Relaxed structures from a DFT study of an O vacancy near the interface of SiO2 on Si0.75Ge0.25(110) strained to Si

They can include metastable forms and reference structures, such as a clean host or a free molecule. Learned potentials proposed many of the starting structures, and made any amorphous part.

A periodic cell (Ge24H6O72Si128, charge +2), relaxed in r2SCAN:
230
Lattice="10.8886 0 0 0 11.5491 0 -0.1192 0.8476 31.2664" pbc="T T T"
Si 7.973 2.188 0.61
Si 1.551 4.019 0.625
Si 8.002 6.092 0.626
Si 1.481 7.863 0.65
Si 2.885 5.997 0.661
Si 2.754 9.843 0.69
Si 6.675 0.236 0.827
Si 3.002 2.18 0.828
Si 6.709 4.15 0.833
Si 6.771 8.072 0.843
Si 8.139 9.987 0.768
Si 1.66 0.292 1.047
Si 9.507 2.222 2.468
Si 0.053 4.112 2.506
Si 9.522 6.018 2.466
Si 10.866 0.299 2.646
Ge 0.048 7.939 2.576
Si 9.559 9.897 2.621
Si 4.048 6.047 2.706
Si 4.026 9.92 2.709
Si 5.418 0.237 2.777
Si 4.134 2.166 2.847
Ge 5.447 4.139 2.817
Ge 5.438 7.991 2.789
Si 8.181 2.193 4.483
Si 1.316 4.161 4.526
Si 8.227 6.041 4.499
Si 1.287 0.269 4.639
Si 6.826 0.277 4.632
Si 2.702 6.046 4.612
Si 1.327 7.937 4.619
Ge 8.211 9.886 4.613
Ge 2.649 2.202 4.67
Si 6.883 4.131 4.679
Si 6.839 7.942 4.692
Ge 2.675 9.89 4.65
Ge 9.483 2.173 6.5
Ge 0 4.149 6.518
Si 4.101 6.04 6.522
Si 9.516 6.089 6.477
Si 10.859 0.244 6.568
Si 5.482 0.251 6.566
Ge 4.109 2.206 6.617
Si 5.492 4.146 6.572
Si -0.001 7.975 6.56
Si 5.454 7.964 6.591
Si 4.108 9.893 6.58
Si 9.534 9.88 6.595
Ge 8.142 6.059 8.434
Ge 1.366 0.265 8.512
Si 6.807 0.261 8.501
Si 2.717 2.218 8.547
Si 8.135 2.188 8.482
Si 1.352 4.107 8.499
Si 6.792 4.103 8.51
Ge 2.733 6.047 8.489
Si 1.357 7.992 8.489
Si 6.768 8 8.542
Si 2.753 9.87 8.512
Si 8.159 9.892 8.508
Si 9.499 2.186 10.406
Si -0.002 4.083 10.42
Si 4.088 6.083 10.447
Ge 9.558 6.06 10.408
Si 0.029 8.016 10.439
Si 9.525 9.896 10.427
Si 4.027 2.2 10.48
Ge 5.427 4.124 10.47
Si 5.439 7.984 10.489
Si 4.049 9.861 10.48
Si -0.029 11.818 10.463
Ge 5.417 11.812 10.452
Si 8.138 2.19 12.33
Si 2.685 2.184 12.404
Si 1.328 4.099 12.358
Si 6.791 4.093 12.422
Ge 2.682 6.062 12.367
Ge 8.14 6.053 12.385
Si 1.318 8.018 12.415
Si 6.752 7.991 12.443
Si 2.713 9.899 12.424
Ge 8.168 9.896 12.396
Si 1.352 11.803 12.377
Si 6.786 11.832 12.408
Si 4.063 2.169 14.312
Ge 9.524 2.214 14.261
Si 0.008 4.15 14.294
Si 5.427 4.071 14.335
Ge 4.103 6.065 14.348
Si 9.536 6.065 14.303
Si 5.422 11.822 14.325
Si -0.024 7.982 14.358
Si 5.424 8.033 14.396
Si 4.035 9.921 14.393
Si 9.487 9.863 14.388
Ge 0.015 11.778 14.36
Si 1.459 4.098 16.143
Ge 8.072 6.059 16.18
Si 2.775 2.166 16.265
Ge 8.195 2.186 16.273
Si 6.746 4.089 16.265
Si 2.725 6.034 16.281
Si 8.073 9.902 16.274
Si 1.351 11.849 16.346
Si 6.751 11.822 16.26
Ge 1.315 7.977 16.364
Si 6.683 8.015 16.389
Si 2.713 9.929 16.38
Si 0.169 4.191 18.038
Si 9.516 5.95 18.024
Si 4.106 2.184 18.217
Si 9.656 2.324 18.177
Si 5.442 4.106 18.228
Si 4.027 5.974 18.225
Si 10.673 7.975 18.249
Si 9.405 9.967 18.184
Si 5.451 11.808 18.221
Si -0.045 11.81 18.264
Si 5.268 7.944 18.359
Si 4.001 9.979 18.385
O 8.579 5.527 19.321
H 3.186 2.178 19.396
O 8.635 2.764 19.401
O 1.012 4.334 19.464
O 6.45 11.774 19.54
O 6.378 4.106 19.597
O 3.128 5.921 19.61
O 8.528 10.109 19.587
O 0.83 11.565 19.648
O 6.086 7.702 19.801
O 3.117 10.26 19.773
Si 7.96 4.15 19.907
Si 1.893 5.289 20.426
Si 0.291 7.891 20.525
Si 7.43 10.893 20.465
Si 1.754 10.621 20.576
O 1.028 6.52 21.029
O 1.075 9.228 21.045
H 9.856 7.925 21.18
Si 6.091 8.243 21.308
O 6.622 9.768 21.317
O 8.276 4.204 21.469
O 8.103 11.91 21.537
O 2.417 4.378 21.655
O 4.615 8.257 22.015
O 1.931 11.44 21.969
O 6.961 7.282 22.306
O 4.905 3.98 22.525
Si 3.325 3.648 22.739
O 3.122 2.028 22.761
Si 8.706 4.694 22.914
Si 7.684 0.889 23.002
O 6.619 2.088 22.974
O 9.181 6.25 23.037
Si 1.974 0.968 23.154
O 9.926 3.8 23.449
O 0.63 1.762 23.543
Si 6.078 3.492 23.544
Si 8.073 7.346 23.482
Si 4.472 8.347 23.613
O 8.419 8.943 23.673
O 8.995 1.324 23.832
O 7.333 4.489 23.77
O 6.968 11.233 23.79
O 3.216 9.308 24.004
Si 10.167 2.377 24.159
O 2.925 4.109 24.253
O 4.108 6.897 24.252
O 5.809 8.974 24.285
Si 7.213 9.786 24.411
O 2.246 11.661 24.544
H 0.16 9.426 24.616
O 5.37 3.379 25.006
O 7.746 6.932 25.041
Si 2.425 10.181 25.065
O 0.867 9.36 25.281
Si 3.907 3.835 25.518
O 10.163 2.636 25.77
Si 3.587 6.709 25.778
O 1.971 7.013 25.874
O 10.193 7.397 25.957
O 7.612 10.013 25.967
Si 8.778 6.592 26.24
O 9.142 5.024 26.27
O 3.926 5.241 26.337
Si 0.748 7.924 26.339
O 3.366 2.626 26.422
H 6.629 0.777 26.506
O 4.353 7.836 26.634
O 2.869 9.999 26.59
Si 9.508 3.582 26.91
Si 6.761 10.954 26.995
O 5.314 10.285 27.162
Si 4.121 9.26 27.351
O 1.489 1.164 27.548
O 8.186 2.926 27.591
O 8.181 7.12 27.634
Si 2.748 2.172 27.817
O 0.935 8.411 27.848
O 10.547 3.821 28.129
O 9.833 12.032 28.324
O 7.439 10.928 28.462
O 2.184 3.479 28.612
O 9.646 9.474 28.732
Si 0.498 12.223 28.73
O 3.833 1.406 28.751
O 7.353 5.021 28.891
O 3.87 8.92 28.903
Si 7.472 3.426 28.962
Si 7.463 6.613 28.989
O 5.967 2.853 29.055
O 5.967 7.238 29.081
Si 0.319 9.273 29.09
Si 8.917 10.889 29.055
O 1.005 10.758 29.231
Si 0.707 3.473 29.292
O 0.532 1.899 29.838
Si 4.843 2.026 29.863
Si 4.798 8.009 29.894
O 8.353 2.989 30.27
O 8.366 7.004 30.287
O 0.585 4.544 30.485
O 0.529 8.527 30.488
O 3.824 6.962 30.652
O 8.924 11.072 30.656
O 5.577 0.895 30.751
H 3.542 10.856 30.802
O 3.972 2.966 30.86
O 5.513 9.032 30.911
H 5.606 5.011 30.987

A periodic cell (Ge24H6O72Si128), relaxed in r2SCAN:
230
Lattice="10.8886 0 0 0 11.5491 0 -0.1192 0.8476 31.2664" pbc="T T T"
Si 1.496 4.191 0.458
Si 1.508 0.354 0.603
Si 7.976 6.113 0.635
Si 7.928 2.185 0.667
Si 2.868 2.281 0.731
Si 2.855 6.104 0.695
Si 1.462 7.977 0.712
Si 2.755 9.93 0.739
Si 6.69 4.171 0.847
Si 6.721 8.068 0.845
Si 8.077 9.967 0.781
Si 6.617 0.243 0.851
Si 0.017 4.163 2.404
Si 0.015 0.341 2.496
Si 9.5 2.237 2.466
Si 9.498 6.066 2.467
Ge 0.011 7.996 2.611
Si 9.537 9.971 2.608
Si 4.028 6.092 2.72
Si 4.008 9.943 2.719
Si 5.344 0.296 2.786
Si 4.021 2.225 2.759
Ge 5.392 4.159 2.808
Ge 5.406 8.029 2.798
Si 1.239 0.303 4.538
Si 8.165 2.232 4.473
Si 1.282 4.193 4.457
Si 8.2 6.074 4.493
Si 6.782 0.334 4.62
Ge 2.611 2.234 4.634
Si 2.664 6.08 4.606
Si 1.298 7.979 4.635
Ge 2.645 9.935 4.647
Ge 8.181 9.946 4.592
Si 6.85 4.162 4.657
Si 6.831 7.98 4.673
Si 10.85 0.275 6.506
Ge 9.468 2.201 6.483
Ge -0.017 4.18 6.476
Si 4.079 6.071 6.506
Si 9.495 6.114 6.464
Si 5.455 0.29 6.562
Ge 4.071 2.239 6.585
Si 5.468 4.173 6.557
Si 5.434 8 6.569
Si 10.856 8.01 6.563
Si 4.083 9.929 6.569
Si 9.507 9.923 6.574
Ge 8.122 6.085 8.422
Ge 1.343 0.292 8.47
Si 6.788 0.293 8.491
Si 2.7 2.246 8.528
Si 8.126 2.215 8.469
Si 1.333 4.132 8.47
Si 6.772 4.126 8.494
Ge 2.716 6.075 8.475
Si 1.335 8.021 8.485
Si 6.748 8.029 8.524
Si 2.737 9.899 8.505
Si 8.142 9.924 8.494
Si -0.035 0.29 10.438
Ge 5.404 0.287 10.447
Si 9.489 2.208 10.394
Si -0.012 4.106 10.404
Si 4.074 6.104 10.433
Ge 9.541 6.081 10.397
Si 0.015 8.038 10.437
Si 9.511 9.92 10.411
Si 4.009 2.222 10.465
Ge 5.415 4.144 10.461
Si 5.428 8.006 10.479
Si 4.035 9.883 10.473
Si 8.133 2.207 12.323
Si 1.317 4.116 12.35
Si 2.678 2.202 12.397
Si 6.78 4.108 12.416
Ge 2.676 6.079 12.357
Ge 8.134 6.067 12.383
Si 1.308 8.035 12.411
Si 6.743 8.007 12.437
Si 2.708 9.915 12.423
Ge 8.16 9.914 12.385
Si 1.343 11.82 12.361
Si 6.775 11.85 12.404
Si 4.054 2.181 14.31
Ge 9.519 2.226 14.254
Si 5.425 4.082 14.338
Si 0.008 4.161 14.298
Ge 4.1 6.075 14.337
Si 9.53 6.074 14.304
Si 5.419 11.836 14.328
Si -0.028 7.992 14.357
Si 5.425 8.043 14.399
Si 4.031 9.931 14.396
Si 9.484 9.876 14.373
Ge 0.016 11.791 14.353
Si 1.456 4.103 16.158
Ge 8.079 6.064 16.192
Si 2.776 2.17 16.271
Ge 8.199 2.197 16.272
Si 6.743 4.098 16.275
Si 2.728 6.038 16.271
Si 8.077 9.914 16.26
Si 6.751 11.831 16.264
Si 1.347 11.851 16.349
Ge 1.313 7.98 16.363
Si 6.689 8.024 16.395
Si 2.715 9.931 16.39
Si 9.522 5.947 18.044
Si 0.187 4.195 18.075
Si 4.114 2.183 18.225
Si 9.661 2.328 18.181
Si 5.444 4.113 18.246
Si 4.029 5.987 18.213
Si 10.676 7.978 18.248
Si 9.405 9.96 18.171
Si 5.454 11.798 18.23
Si -0.046 11.811 18.277
Si 5.287 7.94 18.379
Si 4 9.973 18.404
O 8.584 5.52 19.336
H 3.189 2.175 19.399
O 8.612 2.76 19.38
O 1.036 4.339 19.499
O 6.449 11.74 19.546
O 6.38 4.119 19.614
O 3.105 5.973 19.578
O 8.497 10.049 19.551
O 0.846 11.584 19.646
O 6.096 7.649 19.808
O 3.113 10.262 19.782
Si 7.965 4.144 19.93
Si 1.907 5.333 20.444
Si 0.275 7.922 20.531
Si 7.42 10.83 20.463
Si 1.761 10.648 20.603
O 1.014 6.552 21.019
O 1.05 9.26 21.039
H 9.833 7.946 21.169
Si 6.107 8.166 21.336
O 6.603 9.709 21.299
O 8.321 4.159 21.477
O 8.136 11.831 21.511
O 2.486 4.501 21.691
O 4.631 8.145 22.022
O 1.947 11.46 21.981
O 7.027 7.217 22.295
O 4.963 3.977 22.534
O 3.11 2.099 22.625
Si 3.373 3.693 22.747
O 6.685 2.044 22.898
Si 8.745 4.629 22.941
Si 7.726 0.822 22.98
O 9.23 6.183 23.016
Si 2.093 0.979 23.189
Si 6.119 3.411 23.535
O 9.96 3.715 23.459
Si 8.155 7.315 23.476
Si 4.438 8.306 23.626
O 8.424 8.927 23.605
O 0.715 1.692 23.658
O 9.052 1.244 23.78
O 7.359 4.424 23.778
O 6.978 11.189 23.764
O 3.213 9.288 23.949
H 0.354 9.672 24.134
Si 10.209 2.289 24.187
O 5.825 8.905 24.239
O 3.003 4.08 24.285
O 4.069 6.859 24.272
Si 7.216 9.731 24.384
O 2.661 11.746 24.491
O 5.395 3.171 24.973
O 0.798 9.869 24.96
Si 2.378 10.22 24.98
O 7.923 6.944 25.051
Si 3.994 3.759 25.542
O 10.119 2.542 25.791
Si 3.682 6.622 25.836
O 7.594 9.948 25.939
O 2.088 6.692 26.129
O 8.832 4.813 26.236
O 4.23 5.171 26.308
Si 8.81 6.429 26.309
O 10.377 6.871 26.334
H 6.689 0.73 26.498
O 3.316 2.653 26.485
O 2.849 9.959 26.51
O 4.424 7.824 26.613
Si 9.437 3.48 26.922
Si 6.774 10.901 26.979
O 5.301 10.295 27.15
Si 0.865 6.729 27.204
Si 4.089 9.262 27.281
O 8.107 7.03 27.632
O 8.21 2.763 27.704
O 1.36 1.398 27.798
Si 2.635 2.382 27.915
O 10.507 3.889 28.066
O 1.038 8.05 28.134
O 7.493 10.853 28.426
O 2.188 3.823 28.524
O 9.891 12.007 28.524
Si 0.86 4.777 28.627
O 9.71 9.408 28.685
O 3.878 8.912 28.848
O 3.691 1.603 28.872
Si 0.57 12.099 28.922
Si 7.492 3.357 29.028
O 7.408 4.954 28.951
Si 7.427 6.554 29.008
O 1.153 10.58 28.999
O 5.964 2.847 29.089
O 5.919 7.143 29.112
Si 0.371 9.152 29.09
Si 8.954 10.793 29.067
Si 4.788 2.14 29.927
Si 4.777 8.018 29.862
O 0.647 5.094 30.222
O 8.327 7.006 30.294
O 0.676 1.264 30.375
O 8.341 2.932 30.354
O 0.408 8.666 30.63
O 3.777 7.031 30.67
O 8.862 10.905 30.673
O 5.463 0.966 30.812
O 3.998 3.164 30.902
O 5.528 9.039 30.861
H 3.562 10.758 30.85
H 5.606 5.069 30.99

A periodic cell (Ge24H6O72Si128), relaxed in r2SCAN:
230
Lattice="10.8886 0 0 0 11.5491 0 -0.1192 0.8476 31.2664" pbc="T T T"
Si 1.497 4.185 0.455
Si 1.506 0.348 0.601
Si 7.977 6.107 0.633
Si 7.929 2.179 0.658
Si 2.868 2.274 0.726
Si 2.857 6.098 0.691
Si 1.462 7.97 0.713
Si 2.754 9.924 0.734
Si 6.617 0.238 0.844
Si 6.691 4.164 0.842
Si 6.722 8.061 0.844
Si 8.077 9.96 0.778
Si 0.017 4.156 2.401
Si 0.014 0.335 2.493
Si 9.499 2.231 2.459
Si 9.498 6.059 2.465
Ge 0.011 7.989 2.61
Si 9.537 9.965 2.605
Si 4.028 6.085 2.717
Si 4.008 9.937 2.715
Si 5.344 0.29 2.78
Si 4.02 2.219 2.754
Ge 5.392 4.152 2.803
Ge 5.405 8.023 2.795
Si 1.238 0.297 4.536
Si 8.164 2.225 4.467
Si 1.281 4.186 4.453
Si 8.198 6.067 4.49
Si 6.78 0.327 4.614
Ge 2.61 2.228 4.63
Si 2.663 6.073 4.603
Si 1.298 7.972 4.633
Ge 2.644 9.929 4.642
Ge 8.179 9.939 4.588
Si 6.849 4.154 4.653
Si 6.83 7.974 4.67
Si 10.849 0.268 6.503
Ge 9.466 2.194 6.479
Ge -0.019 4.173 6.472
Si 4.077 6.064 6.503
Si 9.494 6.107 6.461
Si 5.454 0.283 6.557
Ge 4.069 2.232 6.581
Si 5.466 4.165 6.552
Si 5.432 7.993 6.566
Si 10.854 8.003 6.56
Si 4.081 9.922 6.565
Si 9.505 9.916 6.571
Ge 8.12 6.077 8.418
Ge 1.341 0.284 8.466
Si 6.786 0.285 8.487
Si 2.697 2.238 8.524
Si 8.123 2.208 8.465
Si 1.331 4.125 8.466
Si 6.77 4.118 8.49
Ge 2.713 6.068 8.471
Si 1.333 8.013 8.482
Si 6.746 8.021 8.521
Si 2.734 9.892 8.501
Si 8.14 9.916 8.49
Si -0.039 0.282 10.434
Si 9.485 2.2 10.39
Si -0.015 4.098 10.399
Si 4.072 6.097 10.429
Ge 9.538 6.073 10.394
Si 0.012 8.03 10.434
Si 9.508 9.912 10.408
Ge 5.401 11.828 10.442
Si 4.006 2.214 10.461
Ge 5.412 4.136 10.457
Si 5.426 7.998 10.476
Si 4.032 9.875 10.469
Si 8.129 2.199 12.318
Si 1.315 4.108 12.345
Si 2.675 2.194 12.392
Si 6.776 4.1 12.412
Ge 2.673 6.071 12.353
Ge 8.13 6.059 12.379
Si 1.305 8.027 12.407
Si 6.739 7.998 12.434
Si 2.704 9.907 12.417
Ge 8.157 9.906 12.381
Si 1.339 11.812 12.357
Si 6.771 11.842 12.399
Ge 9.516 2.218 14.248
Si 4.05 2.172 14.306
Si 5.42 4.073 14.334
Si 0.004 4.153 14.292
Ge 4.095 6.067 14.335
Si 9.527 6.066 14.3
Ge 0.012 11.782 14.347
Si 5.415 11.827 14.323
Si -0.031 7.983 14.353
Si 5.42 8.035 14.396
Si 4.027 9.923 14.39
Si 9.48 9.867 14.37
Si 1.451 4.093 16.152
Ge 8.075 6.054 16.187
Si 2.771 2.161 16.266
Ge 8.197 2.189 16.266
Si 6.738 4.089 16.269
Si 2.721 6.029 16.268
Si 8.074 9.904 16.257
Si 1.341 11.842 16.343
Si 6.751 11.824 16.256
Ge 1.306 7.971 16.361
Si 6.685 8.015 16.393
Si 2.709 9.922 16.382
Si 9.516 5.937 18.039
Si 0.181 4.185 18.069
Si 4.111 2.173 18.218
Si 9.657 2.317 18.177
Si 5.439 4.104 18.241
Si 4.022 5.977 18.211
Si 10.669 7.965 18.249
Si 9.4 9.949 18.171
Si 5.454 11.791 18.219
Si -0.05 11.8 18.273
Si 5.278 7.931 18.375
Si 4.002 9.969 18.389
O 8.577 5.509 19.331
H 3.188 2.165 19.394
O 8.608 2.749 19.376
O 1.031 4.327 19.492
O 8.49 10.04 19.55
O 6.444 11.73 19.538
O 6.374 4.107 19.608
O 3.101 5.96 19.577
O 0.848 11.575 19.637
O 6.076 7.642 19.81
O 3.127 10.273 19.768
Si 7.959 4.133 19.926
Si 1.899 5.32 20.44
Si 0.278 7.916 20.533
Si 7.412 10.822 20.46
Si 1.77 10.642 20.591
O 1.004 6.537 21.016
O 1.08 9.244 21.008
H 9.841 7.955 21.177
Si 6.087 8.163 21.337
O 6.593 9.702 21.297
O 8.311 4.149 21.474
O 8.123 11.827 21.508
O 2.473 4.484 21.688
O 4.611 8.152 22.025
O 1.966 11.46 21.961
O 6.999 7.207 22.298
O 4.951 3.976 22.533
O 3.108 2.088 22.641
Si 3.361 3.683 22.747
O 6.666 2.039 22.889
Si 8.735 4.624 22.936
Si 7.712 0.82 22.975
O 9.212 6.18 23.008
Si 2.078 0.964 23.18
Si 6.107 3.407 23.529
O 9.954 3.718 23.459
Si 8.135 7.31 23.47
O 0.702 1.689 23.634
Si 4.42 8.303 23.63
O 8.398 8.918 23.601
O 9.03 1.256 23.779
O 7.351 4.416 23.776
O 6.963 11.19 23.762
O 3.182 9.261 23.973
Si 10.202 2.285 24.175
O 5.803 8.911 24.244
O 2.991 4.081 24.284
O 4.069 6.849 24.273
Si 7.199 9.731 24.378
O 2.633 11.737 24.494
O 0.756 9.998 24.862
O 5.386 3.17 24.97
Si 2.353 10.217 24.985
O 7.918 6.938 25.05
H 0.356 9.15 25.069
Si 3.982 3.752 25.537
O 10.124 2.536 25.783
Si 3.681 6.615 25.836
O 7.585 9.944 25.934
O 2.082 6.706 26.127
O 8.869 4.822 26.233
O 4.21 5.16 26.315
Si 8.816 6.436 26.302
O 10.383 6.914 26.315
H 6.679 0.728 26.498
O 3.308 2.641 26.478
O 2.837 9.93 26.512
O 4.428 7.808 26.619
Si 9.443 3.473 26.914
Si 6.766 10.897 26.974
O 5.292 10.291 27.145
Si 0.862 6.72 27.209
Si 4.088 9.249 27.28
O 8.123 7.028 27.634
O 8.205 2.767 27.688
O 1.357 1.39 27.799
Si 2.633 2.373 27.91
O 10.507 3.869 28.07
O 1.03 8.043 28.137
O 7.489 10.846 28.42
O 2.188 3.818 28.517
O 9.887 12.001 28.52
Si 0.856 4.761 28.626
O 9.707 9.403 28.679
O 3.878 8.902 28.848
O 3.691 1.597 28.866
O 7.408 4.952 28.941
Si 0.565 12.094 28.923
Si 7.491 3.355 29.017
Si 7.433 6.551 29.005
O 1.147 10.574 29.001
O 5.962 2.845 29.08
O 5.926 7.143 29.108
Si 0.365 9.147 29.097
Si 8.948 10.788 29.062
Si 4.788 2.135 29.921
Si 4.78 8.011 29.861
O 0.649 5.091 30.217
O 8.339 2.928 30.342
O 8.333 6.999 30.293
O 0.67 1.259 30.375
O 0.401 8.658 30.634
O 3.782 7.022 30.668
O 8.859 10.896 30.668
O 5.465 0.961 30.804
H 3.56 10.752 30.845
O 3.997 3.158 30.896
O 5.529 9.033 30.86
H 5.609 5.064 30.984

A periodic cell (Ge24H6O72Si128, charge +2), relaxed in r2SCAN:
230
Lattice="10.8886 0 0 0 11.5491 0 -0.1192 0.8476 31.2664" pbc="T T T"
Si 1.572 3.97 0.619
Si 2.847 5.997 0.623
Si 8.017 6.108 0.644
Si 1.527 7.937 0.601
Si 8.029 2.191 0.662
Si 6.747 4.148 0.846
Si 2.843 9.869 0.797
Si 8.118 9.927 0.827
Si 6.725 0.233 0.853
Si 1.57 0.266 0.894
Si 3.012 2.142 0.872
Si 6.733 8.04 0.891
Si 9.545 2.193 2.512
Si 0.057 4.105 2.49
Si 9.548 6.025 2.468
Ge 0.075 7.946 2.537
Si 9.587 9.907 2.639
Si 0.04 0.292 2.678
Si 4.016 6.028 2.692
Si 5.454 0.237 2.799
Ge 5.452 4.141 2.815
Ge 5.427 7.951 2.836
Si 4.091 9.897 2.766
Si 4.156 2.162 2.856
Si 8.195 2.196 4.504
Si 1.329 4.149 4.517
Si 8.259 6.036 4.512
Si 6.853 0.275 4.65
Si 2.7 6.039 4.614
Si 1.344 7.941 4.601
Ge 8.226 9.875 4.621
Si 1.294 0.264 4.659
Ge 2.666 2.194 4.678
Si 6.896 4.138 4.675
Si 6.865 7.918 4.704
Ge 2.695 9.895 4.673
Ge 9.499 2.171 6.516
Ge 0.017 4.141 6.517
Si 4.11 6.038 6.519
Si 9.543 6.082 6.484
Si 0.016 7.975 6.55
Si -0.015 0.24 6.583
Si 5.494 0.249 6.575
Ge 4.122 2.205 6.621
Si 5.503 4.146 6.57
Si 5.467 7.959 6.596
Si 4.123 9.888 6.596
Si 9.546 9.875 6.602
Ge 8.155 6.059 8.434
Ge 1.373 0.264 8.523
Si 6.818 0.26 8.507
Si 8.143 2.188 8.491
Si 1.367 4.102 8.497
Si 6.801 4.105 8.507
Ge 2.741 6.047 8.485
Si 1.367 7.992 8.484
Si 6.777 7.997 8.546
Si 2.763 9.87 8.523
Si 8.168 9.89 8.512
Si 2.729 2.216 8.551
Si 9.505 2.187 10.414
Si 0.004 4.083 10.414
Si 4.093 6.083 10.444
Ge 9.566 6.061 10.409
Si 0.034 8.018 10.434
Si 9.531 9.897 10.428
Si 4.035 2.2 10.481
Ge 5.432 4.125 10.465
Si 5.444 7.984 10.489
Si 4.055 9.861 10.487
Si -0.023 11.819 10.469
Ge 5.423 11.812 10.455
Si 8.141 2.193 12.337
Si 2.686 2.187 12.401
Si 1.329 4.1 12.351
Si 6.794 4.097 12.415
Ge 2.681 6.064 12.36
Ge 8.144 6.055 12.385
Si 1.318 8.021 12.412
Si 6.755 7.993 12.44
Si 2.712 9.902 12.425
Ge 8.17 9.898 12.395
Si 1.351 11.807 12.381
Si 6.789 11.834 12.41
Si 4.06 2.172 14.307
Ge 9.519 2.218 14.273
Si 5.422 4.076 14.32
Si 0.004 4.154 14.285
Ge 4.1 6.069 14.338
Si 9.534 6.069 14.306
Si 5.42 11.827 14.323
Si -0.027 7.987 14.355
Si 5.42 8.037 14.386
Si 4.033 9.926 14.391
Si 9.485 9.868 14.386
Ge 0.012 11.783 14.361
Si 1.454 4.103 16.13
Si 6.735 4.094 16.247
Ge 8.06 6.063 16.18
Si 2.768 2.171 16.257
Ge 8.183 2.192 16.287
Si 2.718 6.04 16.268
Si 8.068 9.909 16.269
Si 6.742 11.827 16.26
Si 1.346 11.856 16.344
Ge 1.312 7.984 16.358
Si 6.678 8.023 16.374
Si 2.71 9.937 16.379
Si 0.152 4.197 18.013
Si 9.5 5.954 18.024
Si 4.095 2.191 18.209
Si 9.642 2.334 18.193
Si 5.426 4.114 18.198
Si 4.019 5.986 18.206
Si 10.661 7.978 18.235
Si 9.403 9.976 18.174
Si 5.445 11.818 18.221
Si 5.263 7.954 18.334
Si -0.051 11.821 18.26
Si 3.996 9.987 18.382
O 8.596 5.534 19.349
H 3.181 2.191 19.394
O 1.002 4.343 19.435
O 8.661 2.786 19.453
O 6.453 11.798 19.539
O 6.373 4.11 19.557
O 3.117 5.942 19.593
O 8.535 10.127 19.585
O 0.82 11.569 19.65
O 6.098 7.717 19.77
O 3.103 10.251 19.773
Si 7.942 4.165 19.915
Si 1.877 5.301 20.392
Si 0.266 7.886 20.509
Si 7.436 10.913 20.455
Si 1.736 10.609 20.565
O 1.01 6.519 21.018
O 1.049 9.221 21.037
H 9.835 7.912 21.176
Si 6.09 8.263 21.27
O 6.623 9.786 21.302
O 8.137 4.243 21.498
O 8.111 11.925 21.538
O 2.399 4.376 21.613
O 4.611 8.279 21.974
O 1.905 11.411 21.975
O 6.942 7.296 22.281
O 4.868 3.985 22.542
O 3.096 2.016 22.714
Si 3.286 3.637 22.696
Si 8.62 4.692 22.937
Si 7.671 0.898 22.996
O 6.595 2.088 22.962
Si 1.951 0.962 23.129
O 9.125 6.237 23.071
O 9.866 3.79 23.401
O 0.603 1.756 23.518
Si 8.046 7.378 23.46
Si 6.023 3.463 23.562
Si 4.474 8.361 23.57
O 8.411 8.973 23.622
O 7.271 4.461 23.84
O 6.936 11.246 23.767
O 8.962 1.333 23.869
O 3.224 9.33 23.958
Si 10.148 2.389 24.132
O 2.831 4.074 24.209
O 4.104 6.909 24.202
O 5.801 8.988 24.265
Si 7.206 9.801 24.378
O 2.244 11.687 24.541
H 0.215 9.46 24.56
O 5.25 3.265 24.998
O 7.696 7.025 25.032
Si 2.463 10.201 25.039
O 0.901 9.38 25.245
Si 3.801 3.803 25.47
O 10.209 2.709 25.741
Si 3.571 6.702 25.719
O 1.95 6.99 25.794
O 10.181 7.434 25.926
O 7.63 10.037 25.926
O 9.046 5.083 26.157
Si 8.742 6.669 26.21
O 3.901 5.22 26.256
Si 0.756 7.933 26.273
H 6.506 0.748 26.426
O 3.136 2.664 26.442
O 4.324 7.807 26.608
O 2.955 10.036 26.55
Si 9.562 3.717 26.832
Si 6.776 10.963 26.963
O 5.401 10.188 27.246
Si 4.146 9.227 27.35
O 8.198 7.174 27.633
O 8.384 2.996 27.674
O 1.011 8.428 27.77
O 10.723 4.213 27.89
Si 2.863 2.579 28.006
O 7.541 11.087 28.374
O 1.266 2.093 28.508
O 2.502 4.082 28.554
O 9.796 9.682 28.551
O 9.878 12.272 28.699
O 3.887 1.626 28.764
O 7.456 5.064 28.902
O 3.856 8.879 28.893
Si 0.459 9.425 28.935
O 1.213 10.903 28.879
Si 7.602 3.477 29.023
Si 0.943 3.884 28.969
Si 7.491 6.661 29.001
O 6.091 2.894 29.096
O 5.972 7.228 29.067
Si 8.955 10.966 29.087
Si 0.497 12.309 29.245
Si 4.947 2.118 29.934
Si 4.796 7.986 29.897
O 8.464 3.035 30.329
O 8.379 7.081 30.295
O 0.62 4.413 30.421
O 0.627 8.786 30.385
O 3.828 6.924 30.638
O 8.858 10.844 30.674
O 5.623 0.92 30.757
O 0.511 1.179 30.771
O 4.025 3.025 30.901
O 5.514 9.004 30.915
H 3.592 10.853 30.866
H 5.672 5.004 30.975
